Relaxed point defects in Ag2HgSnTe4 (I-4)

Each is one defect in a periodic cell, named by the atoms that it adds and removes. Nearby atoms may have rearranged, and its site needn't be the most stable one. Unless it was free, the lattice is the bulk crystal's, which may come from another functional.

One Te vacancy (Ag12Hg6Sn6Te23), relaxed in r2SCAN+rVV10:
47
Lattice="-9.6902 3.2301 -6.3918 -3.2301 9.6902 6.3918 -12.9203 6.4602 -25.567" pbc="T T T"
Te -17.756 8.015 -27.134
Ag -12.929 6.465 -25.555
Sn -22.624 16.107 -25.583
Te -14.618 8.001 -23.956
Te -17.864 11.217 -24.013
Te -21.137 14.454 -23.911
Hg -16.244 12.879 -22.389
Ag -19.469 16.041 -22.396
Te -14.6 11.24 -20.712
Te -17.815 14.551 -20.746
Sn -12.607 6.9 -19.557
Sn -19.404 12.889 -19.164
Ag -16.151 9.581 -19.057
Te -14.568 7.839 -17.649
Te -17.725 11.332 -17.574
Te -14.607 14.461 -17.57
Ag -9.723 6.335 -16
Hg -13.182 9.472 -15.939
Ag -16.252 12.949 -15.893
Hg -19.39 15.929 -15.814
Te -8.082 4.864 -14.368
Te -11.248 8.025 -14.421
Te -14.592 11.326 -14.376
Te -17.643 14.562 -14.192
Ag -12.848 6.485 -12.756
Ag -12.999 12.915 -12.748
Te -14.565 14.695 -11.363
Te -11.353 11.292 -11.217
Te -11.366 4.766 -11.144
Ag -6.529 3.151 -9.588
Hg -9.699 6.454 -9.621
Hg -16.1 13.211 -9.638
Ag -12.818 9.755 -9.451
Te -14.505 11.414 -8.053
Te -8.069 4.796 -7.985
Te -11.251 8.118 -7.93
Sn -6.499 6.458 -6.407
Sn -12.901 12.941 -6.374
Ag -9.57 9.647 -6.277
Te -4.695 5.011 -4.811
Te -11.319 11.263 -4.802
Te -7.992 8.033 -4.671
Hg -6.031 2.932 -3.663
Ag -10.045 6.741 -3.518
Te -8.127 11.38 -1.521
Sn -3.203 3.235 -0.022
Ag -6.125 6.901 0.331
